Relaxed crystal structures

Cs2CoReO6 (P1), relaxed in r2SCAN+U:
{"group": "P1", "cell": {"a": 6.927, "b": 10.088, "c": 12.872, "alpha": 96.39, "beta": 104.87, "gamma": 94.34}, "sites": [["Cs", "1a", 0, 0, 0], ["Cs", "1a", 0.0393, 0.5388, 0.0198], ["Cs", "1a", 0.3648, 0.4434, 0.6054], ["Cs", "1a", 0.4194, 0.9851, 0.6257], ["Cs", "1a", 0.5748, 0.0486, 0.1635], ["Cs", "1a", 0.6529, 0.6486, 0.2164], ["Cs", "1a", 0.7458, 0.3651, 0.4071], ["Cs", "1a", 0.8476, 0.9613, 0.4632], ["Co", "1a", 0.1903, 0.3619, 0.3035], ["Co", "1a", 0.1951, 0.612, 0.325], ["Co", "1a", 0.1972, 0.8639, 0.3097], ["Co", "1a", 0.2003, 0.1187, 0.3137], ["Re", "1a", 0.493, 0.7679, 0.9118], ["Re", "1a", 0.5113, 0.2934, 0.9435], ["Re", "1a", 0.9042, 0.7041, 0.6807], ["Re", "1a", 0.9224, 0.223, 0.7168], ["O", "1a", 0.0074, 0.362, 0.8128], ["O", "1a", 0.0938, 0.8271, 0.6833], ["O", "1a", 0.1083, 0.1846, 0.654], ["O", "1a", 0.1178, 0.2376, 0.4017], ["O", "1a", 0.1243, 0.7663, 0.4071], ["O", "1a", 0.2544, 0.7293, 0.2221], ["O", "1a", 0.2811, 0.2164, 0.2206], ["O", "1a", 0.3167, 0.1745, 0.9415], ["O", "1a", 0.3171, 0.7975, 0.984], ["O", "1a", 0.3961, 0.5149, 0.3742], ["O", "1a", 0.4009, 0.6375, 0.8082], ["O", "1a", 0.4018, 0.9989, 0.368], ["O", "1a", 0.4729, 0.4485, 0.0031], ["O", "1a", 0.5322, 0.3029, 0.8138], ["O", "1a", 0.5515, 0.9137, 0.8624], ["O", "1a", 0.6816, 0.749, 0.6027], ["O", "1a", 0.7091, 0.7351, 0.0043], ["O", "1a", 0.7135, 0.2488, 0.6154], ["O", "1a", 0.7318, 0.2451, 0.0212], ["O", "1a", 0.856, 0.0851, 0.7734], ["O", "1a", 0.8845, 0.6937, 0.8105], ["O", "1a", 0.9482, 0.5505, 0.6212], ["O", "1a", 0.9877, 0.4846, 0.2609], ["O", "1a", 0.9973, 0.9641, 0.2512]]}

CsCoO2 (Cmcm), relaxed in r2SCAN+U:
{"group": "Cmcm", "cell": {"a": 5.252, "b": 12.412, "c": 5.451}, "sites": [["Cs", "4c", 0, 0.6892, 0.25], ["Co", "4c", 0, -0.0017, 0.25], ["O", "8f", 0, 0.0983, 0.0033]]}

Cs2CoUO6 (Immm), relaxed in r2SCAN+U:
{"group": "Immm", "cell": {"a": 8.522, "b": 13.417, "c": 14.469}, "sites": [["Cs", "4g", 0, 0.2271, 0], ["Cs", "4h", 0, 0.3085, 0.5], ["Cs", "4i", 0, 0, 0.3342], ["Cs", "4j", 0.5, 0, 0.31], ["Co", "8m", 0.2087, 0, 0.115], ["U", "8k", 0.25, 0.25, 0.25], ["O", "4e", 0.2835, 0, 0], ["O", "4i", 0, 0, 0.1105], ["O", "16o", 0.2799, 0.1069, 0.1703], ["O", "16o", 0.2443, 0.1762, 0.3607], ["O", "8l", 0, 0.2368, 0.2369]]}

Pb2CoTeO6 (P21/c), relaxed in r2SCAN+U:
{"group": "P2_1/n", "cell": {"a": 5.734, "b": 5.659, "c": 7.97, "beta": 89.64}, "sites": [["Pb", "4e", 0.9929, -0.0038, 0.2479], ["Co", "2b", 0.5, 0, 0], ["Te", "2c", 0, 0.5, 0], ["O", "4e", 0.0548, 0.5048, 0.2386], ["O", "4e", 0.7561, 0.2677, 0.0334], ["O", "4e", 0.7268, 0.2505, 0.4708]]}

CsRb2CoO4(O2) (Ibam), relaxed in r2SCAN+U:
{"group": "Ibam", "cell": {"a": 8.188, "b": 7.916, "c": 12.188}, "sites": [["Rb", "8j", 0.3619, 0.1846, 0], ["Cs", "4a", 0, 0, 0.25], ["Co", "4b", 0.5, 0, 0.25], ["O", "16k", 0.1146, 0.3795, 0.17], ["O", "8j", 0.0737, 1.0332, 0]]}

Rb2CoO4 (Pnma), relaxed in r2SCAN+U:
{"group": "Pnma", "cell": {"a": 8.004, "b": 5.989, "c": 10.588}, "sites": [["Rb", "4c", 0.6631, 0.25, 0.4079], ["Rb", "4c", 0.9828, 0.25, 0.6927], ["Co", "4c", 0.2356, 0.25, 0.4199], ["O", "4c", 0.0307, 0.25, 0.4119], ["O", "4c", 0.296, 0.25, 0.5691], ["O", "8d", 0.313, 0.027, 0.3502]]}

Ba2SrCoO4(O2) (P-1), relaxed in r2SCAN+U:
{"group": "P-1", "cell": {"a": 8.909, "b": 7.261, "c": 7.655, "alpha": 60.67, "beta": 60.81, "gamma": 95.86}, "sites": [["Ba", "2i", 0.3059, 0.1363, 0.0917], ["Ba", "2i", 0.1488, 0.6118, 0.092], ["Sr", "2i", 0.7074, 0.7588, 0.4285], ["Co", "2i", 0.6889, 0.2655, 0.4887], ["O", "2i", 0.8434, 0.1556, 0.3531], ["O", "2i", 0.6686, 0.4907, 0.2695], ["O", "2i", 0.4531, 0.0315, 0.77], ["O", "2i", 0.7923, 0.3887, 0.5796], ["O", "2i", 0.0523, 0.9582, 0.0502], ["O", "2i", 0.4136, 0.4795, 0.1101]]}

Ra2BaCoO4(O2) (P-1), relaxed in r2SCAN+U:
{"group": "P-1", "cell": {"a": 9.077, "b": 7.546, "c": 7.923, "alpha": 60.58, "beta": 60.91, "gamma": 95.23}, "sites": [["Ra", "2i", 0.3094, 0.1417, 0.0811], ["Ra", "2i", 0.1459, 0.6183, 0.0859], ["Ba", "2i", 0.7048, 0.7588, 0.4424], ["Co", "2i", 0.6934, 0.2634, 0.4926], ["O", "2i", 0.8498, 0.1636, 0.3558], ["O", "2i", 0.6788, 0.4841, 0.2735], ["O", "2i", 0.4639, 0.0359, 0.7584], ["O", "2i", 0.7858, 0.3732, 0.5939], ["O", "2i", 0.0555, 0.9679, 0.0441], ["O", "2i", 0.4142, 0.4913, 0.0941]]}

Ra2BaCoO4(O2) (P-1), relaxed in r2SCAN+U:
{"group": "P-1", "cell": {"a": 8.331, "b": 7.806, "c": 8.194, "alpha": 60.57, "beta": 56.62, "gamma": 88.32}, "sites": [["Ra", "2i", 0.3346, 0.1923, 0.9285], ["Ra", "2i", 0.177, 0.6992, 0.9782], ["Ba", "2i", 0.7956, 0.7607, 0.5552], ["Co", "2i", 0.7705, 0.2301, 0.5023], ["O", "2i", 0.9972, 0.2051, 0.2944], ["O", "2i", 0.7293, 0.4466, 0.3243], ["O", "2i", 0.8046, 0.2661, 0.6835], ["O", "2i", 0.565, 0.988, 0.6994], ["O", "2i", 0.9383, 0.9367, 0.1294], ["O", "2i", 0.557, 0.5211, 0.0351]]}

Hg2CoMoO6 (P-1), relaxed in r2SCAN+U:
{"group": "P-1", "cell": {"a": 6.394, "b": 6.945, "c": 7.845, "alpha": 115.66, "beta": 91.16, "gamma": 91.36}, "sites": [["Hg", "2i", 0.2324, 0.2123, 0.3891], ["Hg", "2i", 0.2335, 0.7049, 0.3875], ["Co", "2i", 0.2471, 0.1596, 0.8083], ["Mo", "2i", 0.2386, 0.7284, 0.9322], ["O", "2i", 0.0416, 0.8368, 0.1021], ["O", "2i", 0.1936, 0.388, 0.2471], ["O", "2i", 0.2303, 0.4464, 0.8098], ["O", "2i", 0.2464, 0.8368, 0.7663], ["O", "2i", 0.2591, 0.0271, 0.5271], ["O", "2i", 0.4714, 0.8081, 0.0727]]}

Hg2CoMoO6 (P1), relaxed in r2SCAN+U:
{"group": "P1", "cell": {"a": 6.935, "b": 6.824, "c": 5.802, "alpha": 53.3, "beta": 54.28, "gamma": 61.01}, "sites": [["Hg", "1a", 0.545, 0.077, 0.838], ["Hg", "1a", 0.5407, 0.5808, 0.8421], ["Co", "1a", 0.0037, 0.0349, -0.033], ["Mo", "1a", 0.0999, 0.6296, 0.6717], ["O", "1a", 0.3775, 0.9342, 0.7946], ["O", "1a", 0.6994, 0.2265, 0.8912], ["O", "1a", 0.0227, 0.3315, -0.0609], ["O", "1a", 1.0138, 0.7773, -0.1052], ["O", "1a", 0.9386, 0.8109, 0.4291], ["O", "1a", 0.4133, 0.5926, 0.4418]]}

KBa2CoO4(O2) (Ibam), relaxed in r2SCAN+U:
{"group": "Ibam", "cell": {"a": 7.262, "b": 7.704, "c": 11.895}, "sites": [["K", "4a", 0, 0, 0.25], ["Ba", "8j", 0.1747, 0.3277, 0], ["Co", "4b", 0.5, 0, 0.25], ["O", "8h", 0, 0, 0.0561], ["O", "16k", 0.1333, 0.3774, 0.3512]]}

Ra2BaCoO4(O2) (C2/c), relaxed in r2SCAN+U:
{"group": "C2/c", "cell": {"a": 12.805, "b": 8.743, "c": 7.79, "beta": 123.32}, "sites": [["Ba", "4e", 0, 0.186, 0.25], ["Ra", "8f", 0.2127, 0.4173, 0.764], ["Co", "4e", 0, 0.7999, 0.25], ["O", "8f", 0.0478, 0.3176, 0.9711], ["O", "8f", 0.1265, 0.0799, 0.7967], ["O", "8f", 0.2311, 0.3137, 0.4278]]}
